Relaxed structures from a DFT study of a neutral Zn atom on Ga's site in H-covered GaN(0001)-2×2 with N adatoms

They can include metastable forms and reference structures, such as a clean host or a free molecule. Learned potentials proposed many of the starting structures, and made any amorphous part.

A slab (B3F9Ga59H15N63Zn, net moment 1 μB), relaxed in r2SCAN+rVV10 with the first 45 atoms held:
150
Lattice="11.0051 0 0 -5.5026 9.5307 0 0 0 27.5" pbc="T T F"
F 0.544 0.077 6
F 2.546 1.078 6
F 7.915 2.021 6
F 6.047 3.254 6
F 8.049 4.255 6
F 2.412 5.198 6
F 0.545 6.431 6
F 2.546 7.432 6
F -3.091 8.375 6
B 1.834 0 6.457
B 7.337 3.177 6.457
B 1.834 6.354 6.457
H 7.337 0 6.987
H -0.917 1.588 6.987
H 4.586 1.588 6.987
H 1.834 3.177 6.987
H -0.917 4.765 6.987
H 4.585 4.765 6.987
H -3.668 6.354 6.987
H -0.917 7.942 6.987
H 4.585 7.942 6.987
N 1.834 0 7.997
N 7.337 0 7.997
N -0.917 1.588 7.997
N 4.586 1.588 7.997
N 1.834 3.177 7.997
N 7.337 3.177 7.997
N -0.917 4.765 7.997
N 4.585 4.765 7.997
N -3.668 6.354 7.997
N 1.834 6.354 7.997
N -0.917 7.942 7.997
N 4.585 7.942 7.997
Ga 3.668 0 8.635
Ga 9.171 0 8.635
Ga 0.917 1.588 8.635
Ga 6.42 1.588 8.635
Ga -1.834 3.177 8.635
Ga 3.668 3.177 8.635
Ga 0.917 4.765 8.635
Ga 6.42 4.765 8.635
Ga -1.834 6.354 8.635
Ga 3.668 6.354 8.635
Ga -4.585 7.942 8.635
Ga 0.917 7.942 8.635
N 3.675 0 10.576
N 9.171 0 10.568
N 0.914 1.594 10.584
N 6.417 1.583 10.576
N -1.828 3.177 10.576
N 3.668 3.177 10.568
N 0.914 4.76 10.576
N 6.416 4.77 10.584
N -1.834 6.354 10.567
N 3.675 6.354 10.575
N 0.914 7.948 10.584
N 6.417 7.936 10.576
Ga 7.338 0.004 11.232
Ga 4.587 1.587 11.224
Ga 10.083 1.59 11.231
Ga 1.835 3.181 11.232
Ga 7.339 3.172 11.216
Ga -0.917 4.764 11.224
Ga 4.582 4.767 11.231
Ga -3.667 6.357 11.231
Ga 1.837 6.35 11.214
Ga -0.921 7.943 11.231
Ga 4.586 7.941 11.224
Ga -3.666 9.526 11.215
N 7.344 0.01 13.173
N 4.586 1.589 13.162
N 10.076 1.587 13.173
N 1.841 3.186 13.175
N 7.343 3.167 13.165
N -0.919 4.767 13.16
N 4.575 4.764 13.173
N 1.841 6.346 13.163
N -3.66 6.361 13.172
N -0.928 7.941 13.173
N 4.584 7.943 13.16
N -3.662 9.52 13.165
Ga 3.675 0.012 13.826
Ga 0.916 1.585 13.777
Ga 6.408 1.59 13.828
Ga -1.829 3.189 13.827
Ga 3.678 3.165 13.829
Ga 0.903 4.771 13.82
Ga 6.421 4.763 13.78
Ga -1.827 6.343 13.833
Ga 3.674 6.365 13.828
Ga 0.918 7.942 13.78
Ga 6.406 7.94 13.822
Ga 3.675 9.518 13.831
N 0.916 1.585 15.695
N 6.42 4.763 15.694
N 0.918 7.943 15.694
N 3.685 0.024 15.779
N 6.394 1.59 15.781
N -1.82 3.202 15.779
N 3.684 3.154 15.782
N 0.889 4.773 15.773
N -1.82 6.334 15.783
N 3.682 6.374 15.78
N 6.392 7.935 15.773
N 3.683 9.506 15.781
Ga 1.82 3.163 16.339
Ga 1.824 0.007 16.357
Ga -0.903 1.589 16.372
Ga 7.328 3.194 16.369
Ga 4.608 4.766 16.374
Ga 7.328 6.334 16.37
Ga 1.826 6.375 16.369
Ga -0.894 7.944 16.374
Ga 1.825 9.514 16.368
Ga 4.587 1.588 16.536
Ga -0.916 4.768 16.529
Ga 4.587 7.94 16.527
N 1.849 3.233 18.237
N -3.659 9.501 18.25
N -0.876 1.595 18.271
N 7.322 3.216 18.269
N 4.642 4.771 18.275
N 7.325 6.3 18.269
N 1.824 6.413 18.269
N -0.859 7.943 18.275
N 1.82 9.498 18.268
N 4.589 1.592 18.707
N -0.909 4.774 18.708
N 4.593 7.94 18.703
Zn 0.963 1.598 18.901
Ga 9.103 0.147 19.029
Ga 6.595 1.591 19.038
Ga 9.101 3.036 19.032
Ga 1.086 4.799 19.045
Ga 6.43 4.76 19.014
Ga 3.595 6.216 19.038
Ga -1.91 6.501 19.04
Ga -4.412 7.924 19.034
Ga 0.926 7.955 19.014
Ga -1.915 9.384 19.045
Ga 3.595 3.329 19.053
N 8.264 1.59 20.252
N 2.756 4.784 20.261
N -2.744 7.93 20.261
H 1.634 1.762 20.362
H 6.428 4.757 20.59
H 0.93 7.953 20.59
H 8.26 1.588 21.269
H 2.762 4.797 21.277
H -2.739 7.915 21.277

A slab (B3F9Ga59H15N63Zn, net moment 1 μB), relaxed in r2SCAN+rVV10 with the first 45 atoms held:
150
Lattice="11.0051 0 0 -5.5026 9.5307 0 0 0 27.5" pbc="T T F"
F 0.544 0.077 6
F 2.546 1.078 6
F 7.915 2.021 6
F 6.047 3.254 6
F 8.049 4.255 6
F 2.412 5.198 6
F 0.545 6.431 6
F 2.546 7.432 6
F -3.091 8.375 6
B 1.834 0 6.457
B 7.337 3.177 6.457
B 1.834 6.354 6.457
H 7.337 0 6.987
H -0.917 1.588 6.987
H 4.586 1.588 6.987
H 1.834 3.177 6.987
H -0.917 4.765 6.987
H 4.585 4.765 6.987
H -3.668 6.354 6.987
H -0.917 7.942 6.987
H 4.585 7.942 6.987
N 1.834 0 7.997
N 7.337 0 7.997
N -0.917 1.588 7.997
N 4.586 1.588 7.997
N 1.834 3.177 7.997
N 7.337 3.177 7.997
N -0.917 4.765 7.997
N 4.585 4.765 7.997
N -3.668 6.354 7.997
N 1.834 6.354 7.997
N -0.917 7.942 7.997
N 4.585 7.942 7.997
Ga 3.668 0 8.635
Ga 9.171 0 8.635
Ga 0.917 1.588 8.635
Ga 6.42 1.588 8.635
Ga -1.834 3.177 8.635
Ga 3.668 3.177 8.635
Ga 0.917 4.765 8.635
Ga 6.42 4.765 8.635
Ga -1.834 6.354 8.635
Ga 3.668 6.354 8.635
Ga -4.585 7.942 8.635
Ga 0.917 7.942 8.635
N 3.675 0.002 10.577
N 9.173 0.001 10.567
N 0.915 1.597 10.583
N 6.415 1.584 10.577
N -1.828 3.177 10.575
N 3.668 3.177 10.568
N 0.916 4.758 10.577
N 6.413 4.771 10.583
N -1.836 6.352 10.567
N 3.676 6.352 10.577
N 0.915 7.946 10.583
N 6.417 7.937 10.575
Ga 7.339 0.004 11.225
Ga -0.918 1.592 11.231
Ga 4.584 1.591 11.229
Ga 1.839 3.181 11.237
Ga 7.338 3.176 11.214
Ga -0.915 4.763 11.223
Ga 4.579 4.763 11.237
Ga 1.838 6.347 11.216
Ga -3.67 6.356 11.231
Ga -0.922 7.943 11.225
Ga 4.587 7.939 11.223
Ga -3.668 9.529 11.214
N 7.347 0.008 13.164
N 4.581 1.595 13.167
N 10.082 1.591 13.173
N 1.848 3.187 13.181
N 7.34 3.174 13.162
N -0.915 4.764 13.159
N 4.569 4.759 13.181
N 1.842 6.34 13.168
N -3.668 6.36 13.173
N -0.929 7.938 13.164
N 4.586 7.94 13.159
N -3.668 9.526 13.162
Ga 3.671 0.009 13.813
Ga 0.923 1.595 13.791
Ga 6.411 1.591 13.813
Ga -1.832 3.189 13.822
Ga 0.905 4.76 13.829
Ga 6.411 4.764 13.791
Ga -1.832 6.338 13.818
Ga 3.679 6.362 13.829
Ga 0.918 7.941 13.763
Ga 6.409 7.946 13.822
Ga 3.681 9.521 13.818
Ga 3.674 3.166 13.866
N 0.926 1.606 15.71
N 6.4 4.766 15.71
N 0.917 7.942 15.68
N 3.677 0.007 15.755
N 6.409 1.584 15.755
N -1.83 3.2 15.773
N 3.683 3.151 15.835
N 0.886 4.762 15.788
N -1.833 6.323 15.764
N 3.687 6.379 15.788
N 6.397 7.95 15.773
N 3.694 9.515 15.764
Ga 1.825 6.37 16.328
Ga -0.904 7.929 16.341
Ga 1.839 9.513 16.341
Ga 1.828 0.025 16.365
Ga -0.895 1.597 16.364
Ga 1.816 3.17 16.433
Ga 7.318 3.195 16.365
Ga 4.601 4.778 16.433
Ga 7.319 6.339 16.364
Ga 4.614 1.539 16.512
Ga -0.935 4.766 16.514
Ga 4.594 7.958 16.514
N 1.793 6.426 18.239
N -0.883 7.903 18.234
N 1.852 9.482 18.234
N 1.818 0.063 18.266
N -0.874 1.607 18.261
N 7.29 3.222 18.266
N 7.299 6.326 18.261
N 1.776 3.189 18.365
N 4.604 4.822 18.365
N 4.671 1.441 18.6
N -0.957 4.772 18.685
N 4.6 7.98 18.685
Zn 3.694 3.133 18.775
Ga 9.104 0.158 19.024
Ga 0.91 1.603 19.037
Ga 6.601 1.562 19.003
Ga 9.068 3.035 19.026
Ga 1.01 4.807 18.999
Ga 6.411 4.779 19.037
Ga 3.587 6.294 18.999
Ga -1.938 6.491 19.024
Ga -4.411 7.961 19.026
Ga 0.893 7.984 18.97
Ga -1.902 9.36 19.003
N 8.249 1.58 20.237
N -2.741 7.942 20.236
N 2.349 5.462 20.399
H 0.87 8.023 20.548
H 0.857 1.522 20.609
H 6.507 4.785 20.609
H 1.975 6.11 21.098
H 8.237 1.582 21.252
H -2.737 7.954 21.252

A slab (B3F9Ga59H15N63Zn), relaxed in r2SCAN+rVV10 with the first 45 atoms held:
150
Lattice="11.0051 0 0 -5.5026 9.5307 0 0 0 27.5" pbc="T T F"
F 0.544 0.077 6
F 2.546 1.078 6
F 7.915 2.021 6
F 6.047 3.254 6
F 8.049 4.255 6
F 2.412 5.198 6
F 0.545 6.431 6
F 2.546 7.432 6
F -3.091 8.375 6
B 1.834 0 6.457
B 7.337 3.177 6.457
B 1.834 6.354 6.457
H 7.337 0 6.987
H -0.917 1.588 6.987
H 4.586 1.588 6.987
H 1.834 3.177 6.987
H -0.917 4.765 6.987
H 4.585 4.765 6.987
H -3.668 6.354 6.987
H -0.917 7.942 6.987
H 4.585 7.942 6.987
N 1.834 0 7.997
N 7.337 0 7.997
N -0.917 1.588 7.997
N 4.586 1.588 7.997
N 1.834 3.177 7.997
N 7.337 3.177 7.997
N -0.917 4.765 7.997
N 4.585 4.765 7.997
N -3.668 6.354 7.997
N 1.834 6.354 7.997
N -0.917 7.942 7.997
N 4.585 7.942 7.997
Ga 3.668 0 8.635
Ga 9.171 0 8.635
Ga 0.917 1.588 8.635
Ga 6.42 1.588 8.635
Ga -1.834 3.177 8.635
Ga 3.668 3.177 8.635
Ga 0.917 4.765 8.635
Ga 6.42 4.765 8.635
Ga -1.834 6.354 8.635
Ga 3.668 6.354 8.635
Ga -4.585 7.942 8.635
Ga 0.917 7.942 8.635
N 3.675 0 10.575
N 9.173 0 10.568
N 0.912 1.595 10.582
N 6.417 1.583 10.575
N -1.826 3.177 10.576
N 3.668 3.178 10.567
N 0.913 4.761 10.576
N 6.417 4.772 10.583
N -1.835 6.353 10.568
N 3.674 6.355 10.576
N 0.915 7.947 10.582
N 6.416 7.935 10.576
Ga 7.339 0.003 11.23
Ga 4.587 1.588 11.229
Ga 10.084 1.59 11.235
Ga 1.834 3.181 11.23
Ga 7.34 3.174 11.214
Ga -0.916 4.764 11.228
Ga 4.582 4.767 11.23
Ga 1.837 6.35 11.219
Ga -3.667 6.358 11.235
Ga -0.92 7.943 11.229
Ga 4.587 7.941 11.228
Ga -3.667 9.527 11.213
N 7.346 0.003 13.167
N 4.585 1.589 13.162
N 10.074 1.587 13.18
N 1.835 3.186 13.168
N 7.343 3.171 13.159
N -0.919 4.766 13.166
N 4.577 4.767 13.168
N 1.841 6.342 13.171
N -3.661 6.363 13.18
N -0.925 7.936 13.167
N 4.585 7.942 13.166
N -3.669 9.521 13.158
Ga 3.67 0.006 13.829
Ga 0.92 1.587 13.783
Ga 6.411 1.588 13.834
Ga -1.834 3.188 13.833
Ga 3.672 3.167 13.839
Ga 0.904 4.763 13.833
Ga 6.418 4.76 13.785
Ga -1.825 6.344 13.837
Ga 3.676 6.361 13.833
Ga 0.917 7.942 13.783
Ga 6.408 7.947 13.832
Ga 3.673 9.516 13.838
N 0.923 1.593 15.701
N 6.418 4.762 15.702
N 0.919 7.949 15.701
N 6.45 1.587 15.754
N -1.818 3.208 15.788
N 3.652 3.202 15.757
N 0.883 4.773 15.788
N -1.82 6.33 15.79
N 3.687 6.384 15.788
N 6.392 7.943 15.787
N -1.847 9.508 15.75
N 3.692 9.504 15.791
Ga 1.844 0.026 16.38
Ga 7.328 0.003 16.378
Ga -0.892 1.595 16.371
Ga 1.841 3.171 16.378
Ga 7.322 3.183 16.382
Ga 4.599 4.756 16.382
Ga 7.329 6.34 16.372
Ga 1.827 6.378 16.371
Ga -0.899 7.964 16.379
Zn 4.592 1.598 16.526
Ga -0.915 4.772 16.543
Ga 4.591 7.947 16.543
N 1.824 0.042 18.284
N -0.871 1.591 18.269
N 1.823 3.14 18.282
N 7.309 3.208 18.285
N 4.626 4.758 18.285
N 7.314 6.315 18.27
N 1.813 6.395 18.27
N -0.876 7.955 18.283
N 1.807 9.502 18.282
N -0.916 4.769 18.712
N 4.588 7.945 18.712
N 4.587 1.592 18.917
Ga 9.083 0.148 19.049
Ga 0.919 1.588 19.016
Ga 9.083 3.026 19.049
Ga 1.088 4.763 19.05
Ga 6.417 4.761 19.019
Ga 3.582 6.202 19.049
Ga -1.92 6.503 19.049
Ga -4.414 7.943 19.05
Ga 0.915 7.943 19.016
Ga 6.558 1.585 19.094
Ga 3.596 3.296 19.093
Ga -1.905 9.408 19.09
N 8.269 1.586 20.266
N 2.742 4.777 20.266
N -2.76 7.927 20.265
H 0.902 1.59 20.591
H 6.427 4.778 20.593
H 0.926 7.931 20.591
H 8.287 1.586 21.282
H 2.733 4.792 21.282
H -2.769 7.911 21.281

A slab (B3F9Ga59H15N63Zn, net moment 1 μB), relaxed in r2SCAN+rVV10 with the first 45 atoms held:
150
Lattice="11.0051 0 0 -5.5026 9.5307 0 0 0 27.5" pbc="T T F"
F 0.544 0.077 6
F 2.546 1.078 6
F 7.915 2.021 6
F 6.047 3.254 6
F 8.049 4.255 6
F 2.412 5.198 6
F 0.545 6.431 6
F 2.546 7.432 6
F -3.091 8.375 6
B 1.834 0 6.457
B 7.337 3.177 6.457
B 1.834 6.354 6.457
H 7.337 0 6.987
H -0.917 1.588 6.987
H 4.586 1.588 6.987
H 1.834 3.177 6.987
H -0.917 4.765 6.987
H 4.585 4.765 6.987
H -3.668 6.354 6.987
H -0.917 7.942 6.987
H 4.585 7.942 6.987
N 1.834 0 7.997
N 7.337 0 7.997
N -0.917 1.588 7.997
N 4.586 1.588 7.997
N 1.834 3.177 7.997
N 7.337 3.177 7.997
N -0.917 4.765 7.997
N 4.585 4.765 7.997
N -3.668 6.354 7.997
N 1.834 6.354 7.997
N -0.917 7.942 7.997
N 4.585 7.942 7.997
Ga 3.668 0 8.635
Ga 9.171 0 8.635
Ga 0.917 1.588 8.635
Ga 6.42 1.588 8.635
Ga -1.834 3.177 8.635
Ga 3.668 3.177 8.635
Ga 0.917 4.765 8.635
Ga 6.42 4.765 8.635
Ga -1.834 6.354 8.635
Ga 3.668 6.354 8.635
Ga -4.585 7.942 8.635
Ga 0.917 7.942 8.635
N 3.678 -0.001 10.574
N 0.915 1.597 10.582
N 6.417 1.583 10.576
N -1.83 3.179 10.574
N 3.668 3.178 10.569
N 0.916 4.76 10.577
N 6.413 4.77 10.584
N -1.834 6.354 10.568
N 3.675 6.353 10.577
N 0.915 7.945 10.584
N 6.415 7.935 10.577
N 3.668 9.529 10.569
Ga 7.335 0.002 11.228
Ga 4.586 1.589 11.224
Ga 10.084 1.592 11.223
Ga 1.837 3.183 11.24
Ga 7.337 3.174 11.214
Ga -0.914 4.765 11.224
Ga 4.579 4.767 11.237
Ga 1.838 6.348 11.22
Ga -3.668 6.355 11.228
Ga -0.919 7.942 11.231
Ga 4.585 7.938 11.228
Ga -3.664 9.528 11.207
N 7.338 0.005 13.169
N 4.586 1.589 13.159
N 10.074 1.592 13.159
N 1.843 3.189 13.182
N 7.336 3.17 13.165
N -0.918 4.767 13.159
N 4.572 4.769 13.182
N 1.845 6.344 13.173
N -3.662 6.356 13.169
N -0.923 7.937 13.174
N 4.583 7.94 13.172
N -3.657 9.521 13.15
Ga 3.676 0.01 13.814
Ga 9.174 0 13.811
Ga 0.917 1.585 13.781
Ga 6.407 1.588 13.821
Ga -1.832 3.19 13.814
Ga 0.902 4.769 13.846
Ga 6.415 4.764 13.787
Ga -1.829 6.341 13.825
Ga 3.671 6.361 13.841
Ga -4.586 7.946 13.806
Ga 0.921 7.935 13.787
Ga 3.678 3.164 13.851
N 0.887 1.535 15.674
N 6.418 4.768 15.711
N 0.922 7.941 15.711
N 3.69 0.015 15.769
N 6.411 1.577 15.775
N -1.832 3.203 15.769
N 3.751 3.151 15.786
N 0.854 4.824 15.782
N -1.839 6.34 15.778
N 3.682 6.376 15.833
N 6.415 7.936 15.757
N 3.666 9.523 15.76
Ga 1.831 0.03 16.343
Ga -0.888 1.601 16.342
Zn 1.824 3.161 16.311
Ga 7.325 3.188 16.358
Ga 4.609 4.736 16.382
Ga 7.323 6.336 16.363
Ga 1.798 6.358 16.383
Ga -0.9 7.937 16.358
Ga 4.616 7.993 16.429
Ga 1.825 9.51 16.363
Ga 4.594 1.582 16.489
Ga -0.926 4.769 16.489
N 1.833 0.026 18.247
N -0.893 1.6 18.247
N 1.78 3.083 18.309
N 7.291 3.209 18.265
N 7.296 6.301 18.271
N -0.866 7.919 18.265
N 1.809 9.469 18.271
N 4.585 4.756 18.358
N 1.826 6.348 18.358
N 4.63 8.019 18.635
N 4.597 1.563 18.698
N -0.945 4.762 18.698
Ga 3.678 6.371 18.714
Ga 9.078 0.173 19.015
Ga 0.884 1.531 19.005
Ga 6.58 1.576 19.033
Ga 9.072 3.037 19.022
Ga 3.565 3.231 19.019
Ga 1.016 4.702 19.02
Ga 6.424 4.753 19.039
Ga -1.925 6.486 19.032
Ga -4.389 7.948 19.016
Ga 0.905 7.94 19.039
Ga -1.905 9.375 19.022
N 8.248 1.591 20.244
N -2.745 7.937 20.244
N 2.416 4.184 20.391
H 0.822 1.423 20.58
H 6.457 4.748 20.61
H 0.884 7.965 20.61
H 2.05 3.549 21.106
H 8.252 1.585 21.26
H -2.752 7.938 21.26

A slab (B3F9Ga59H15N63Zn), relaxed in r2SCAN+rVV10 with the first 45 atoms held:
150
Lattice="11.0051 0 0 -5.5026 9.5307 0 0 0 27.5" pbc="T T F"
F 0.544 0.077 6
F 2.546 1.078 6
F 7.915 2.021 6
F 6.047 3.254 6
F 8.049 4.255 6
F 2.412 5.198 6
F 0.545 6.431 6
F 2.546 7.432 6
F -3.091 8.375 6
B 1.834 0 6.457
B 7.337 3.177 6.457
B 1.834 6.354 6.457
H 7.337 0 6.987
H -0.917 1.588 6.987
H 4.586 1.588 6.987
H 1.834 3.177 6.987
H -0.917 4.765 6.987
H 4.585 4.765 6.987
H -3.668 6.354 6.987
H -0.917 7.942 6.987
H 4.585 7.942 6.987
N 1.834 0 7.997
N 7.337 0 7.997
N -0.917 1.588 7.997
N 4.586 1.588 7.997
N 1.834 3.177 7.997
N 7.337 3.177 7.997
N -0.917 4.765 7.997
N 4.585 4.765 7.997
N -3.668 6.354 7.997
N 1.834 6.354 7.997
N -0.917 7.942 7.997
N 4.585 7.942 7.997
Ga 3.668 0 8.635
Ga 9.171 0 8.635
Ga 0.917 1.588 8.635
Ga 6.42 1.588 8.635
Ga -1.834 3.177 8.635
Ga 3.668 3.177 8.635
Ga 0.917 4.765 8.635
Ga 6.42 4.765 8.635
Ga -1.834 6.354 8.635
Ga 3.668 6.354 8.635
Ga -4.585 7.942 8.635
Ga 0.917 7.942 8.635
N 9.173 0 10.57
N 0.914 1.592 10.581
N 6.421 1.583 10.572
N -1.825 3.177 10.578
N 3.669 3.177 10.566
N 0.912 4.764 10.572
N 6.421 4.771 10.58
N -1.835 6.355 10.57
N 3.673 6.358 10.572
N 0.913 7.95 10.586
N 6.417 7.936 10.578
N -1.829 9.529 10.573
Ga 7.338 0.006 11.235
Ga -0.917 1.59 11.235
Ga 4.589 1.588 11.237
Ga 1.835 3.184 11.244
Ga 7.339 3.172 11.215
Ga -0.914 4.765 11.228
Ga 4.581 4.768 11.237
Ga 1.836 6.349 11.216
Ga -3.668 6.356 11.234
Ga -0.923 7.946 11.234
Ga 4.585 7.939 11.227
Ga -3.664 9.529 11.217
N 4.616 1.54 13.145
N 10.073 1.58 13.179
N 1.783 3.19 13.157
N 7.341 3.162 13.168
N -0.931 4.769 13.167
N 4.6 4.811 13.15
N 1.836 6.34 13.168
N -3.66 6.364 13.179
N -0.932 7.932 13.178
N 4.586 7.945 13.167
N -3.664 9.52 13.168
N 1.852 9.529 13.178
Ga 3.678 0.019 13.827
Ga 0.924 1.594 13.783
Ga 6.396 1.579 13.825
Ga -1.833 3.183 13.827
Ga 0.9 4.752 13.826
Ga 6.407 4.754 13.78
Ga -1.832 6.337 13.837
Ga 3.674 6.35 13.826
Ga 0.915 7.935 13.781
Ga 6.406 7.941 13.828
Ga 3.675 9.512 13.837
Zn 3.672 3.157 13.85
N 0.918 1.585 15.701
N 6.418 4.76 15.7
N 0.917 7.936 15.699
N 3.682 0.016 15.785
N 6.397 1.58 15.784
N -1.823 3.196 15.784
N 0.889 4.76 15.787
N -1.823 6.327 15.79
N 3.682 6.371 15.786
N 6.394 7.94 15.785
N 3.683 9.502 15.79
N 3.682 3.142 15.861
Ga 1.829 0.018 16.373
Ga -0.894 1.588 16.372
Ga 1.836 3.158 16.382
Ga 7.324 3.189 16.372
Ga 4.601 4.753 16.379
Ga 7.324 6.333 16.372
Ga 1.826 6.365 16.371
Ga -0.897 7.942 16.373
Ga 1.824 9.511 16.373
Ga 4.585 1.592 16.528
Ga -0.915 4.761 16.531
Ga 4.586 7.936 16.531
N 1.813 0.035 18.276
N -0.877 1.585 18.273
N 1.797 3.134 18.292
N 7.311 3.208 18.274
N 4.633 4.77 18.288
N 7.312 6.312 18.272
N 1.81 6.387 18.274
N -0.875 7.939 18.275
N 1.809 9.488 18.275
N 4.587 1.58 18.744
N -0.922 4.763 18.717
N 4.584 7.941 18.714
Ga 9.084 0.139 19.045
Ga 0.91 1.579 19.022
Ga 9.083 3.027 19.044
Ga 3.581 3.315 19.044
Ga 6.421 4.759 19.02
Ga -1.921 6.493 19.045
Ga -4.421 7.938 19.045
Ga 0.914 7.936 19.014
Ga 6.58 1.581 19.054
Ga 1.078 4.762 19.054
Ga 3.58 6.205 19.053
Ga -1.918 9.383 19.053
N 8.253 1.582 20.259
N 2.744 4.769 20.265
N -2.756 7.934 20.259
H 0.897 1.556 20.598
H 6.445 4.759 20.595
H 0.915 7.936 20.59
H 8.256 1.582 21.275
H 2.746 4.769 21.281
H -2.757 7.931 21.275

A slab (B3F9Ga59H15N63Zn, net moment 1 μB), relaxed in r2SCAN+rVV10 with the first 45 atoms held:
150
Lattice="11.0051 0 0 -5.5026 9.5307 0 0 0 27.5" pbc="T T F"
F 0.544 0.077 6
F 2.546 1.078 6
F 7.915 2.021 6
F 6.047 3.254 6
F 8.049 4.255 6
F 2.412 5.198 6
F 0.545 6.431 6
F 2.546 7.432 6
F -3.091 8.375 6
B 1.834 0 6.457
B 7.337 3.177 6.457
B 1.834 6.354 6.457
H 7.337 0 6.987
H -0.917 1.588 6.987
H 4.586 1.588 6.987
H 1.834 3.177 6.987
H -0.917 4.765 6.987
H 4.585 4.765 6.987
H -3.668 6.354 6.987
H -0.917 7.942 6.987
H 4.585 7.942 6.987
N 1.834 0 7.997
N 7.337 0 7.997
N -0.917 1.588 7.997
N 4.586 1.588 7.997
N 1.834 3.177 7.997
N 7.337 3.177 7.997
N -0.917 4.765 7.997
N 4.585 4.765 7.997
N -3.668 6.354 7.997
N 1.834 6.354 7.997
N -0.917 7.942 7.997
N 4.585 7.942 7.997
Ga 3.668 0 8.635
Ga 9.171 0 8.635
Ga 0.917 1.588 8.635
Ga 6.42 1.588 8.635
Ga -1.834 3.177 8.635
Ga 3.668 3.177 8.635
Ga 0.917 4.765 8.635
Ga 6.42 4.765 8.635
Ga -1.834 6.354 8.635
Ga 3.668 6.354 8.635
Ga -4.585 7.942 8.635
Ga 0.917 7.942 8.635
N 3.678 0.002 10.575
N 9.17 -0.001 10.566
N 0.914 1.594 10.588
N 6.418 1.584 10.576
N -1.828 3.18 10.575
N 3.669 3.178 10.569
N 0.915 4.76 10.577
N 6.416 4.772 10.582
N -1.834 6.355 10.568
N 3.675 6.354 10.576
N 0.914 7.948 10.582
N 6.416 7.935 10.574
Ga 7.338 0.004 11.229
Ga 4.587 1.589 11.223
Ga 10.082 1.59 11.242
Ga 1.834 3.179 11.245
Ga 7.34 3.175 11.214
Ga -0.915 4.765 11.224
Ga 4.582 4.767 11.231
Ga -3.667 6.358 11.229
Ga 1.837 6.351 11.214
Ga -0.92 7.945 11.23
Ga 4.587 7.942 11.221
Ga -3.665 9.524 11.225
N 7.333 0.008 13.171
N 4.587 1.594 13.162
N 10.018 1.592 13.17
N 1.874 3.243 13.183
N 7.332 3.175 13.163
N -0.915 4.771 13.162
N 4.583 4.775 13.173
N -3.658 6.354 13.171
N 1.844 6.358 13.164
N -0.917 7.937 13.172
N 4.586 7.946 13.16
N -3.63 9.473 13.159
Zn 0.916 1.584 13.723
Ga 3.673 0.01 13.809
Ga 6.409 1.594 13.815
Ga -1.831 3.188 13.809
Ga 3.679 3.174 13.823
Ga 0.909 4.774 13.818
Ga 6.423 4.767 13.774
Ga -1.826 6.346 13.82
Ga 3.676 6.37 13.816
Ga 0.919 7.944 13.774
Ga 6.415 7.946 13.807
Ga 3.672 9.527 13.812
N 6.424 4.775 15.693
N 0.923 7.951 15.693
N 3.694 0.029 15.774
N 0.926 1.606 15.76
N 6.399 1.598 15.776
N -1.824 3.215 15.774
N 3.693 3.167 15.783
N 0.896 4.783 15.781
N -1.817 6.341 15.778
N 3.685 6.385 15.777
N 6.399 7.947 15.771
N 3.681 9.515 15.774
Ga 1.842 0.01 16.333
Ga -0.913 1.601 16.332
Ga 1.84 3.189 16.35
Ga 7.327 3.205 16.358
Ga 4.614 4.779 16.362
Ga 7.332 6.343 16.357
Ga 1.831 6.386 16.362
Ga -0.889 7.949 16.358
Ga 1.826 9.522 16.357
Ga 4.592 1.597 16.508
Ga -0.913 4.776 16.508
Ga 4.591 7.953 16.502
N 1.82 0.053 18.248
N -0.865 1.603 18.247
N 1.821 3.156 18.262
N 7.32 3.228 18.264
N 4.638 4.78 18.267
N 7.321 6.328 18.262
N 1.82 6.407 18.268
N -0.866 7.955 18.264
N 1.818 9.505 18.263
N 4.593 1.602 18.709
N -0.911 4.779 18.709
N 4.593 7.956 18.704
Ga 9.096 0.15 19.021
Ga 0.924 1.602 18.978
Ga 6.595 1.601 19.025
Ga 9.096 3.053 19.024
Ga 3.598 3.333 19.032
Ga 1.087 4.783 19.032
Ga 6.427 4.779 19.004
Ga 3.592 6.223 19.03
Ga -1.912 6.513 19.025
Ga -4.418 7.953 19.022
Ga 0.923 7.956 19.004
Ga -1.906 9.404 19.024
N 8.284 1.6 20.236
N 2.753 4.77 20.246
N -2.757 7.974 20.237
H 0.919 1.595 20.554
H 6.431 4.779 20.58
H 0.922 7.96 20.58
H 8.309 1.598 21.252
H 2.747 4.759 21.262
H -2.769 7.993 21.253
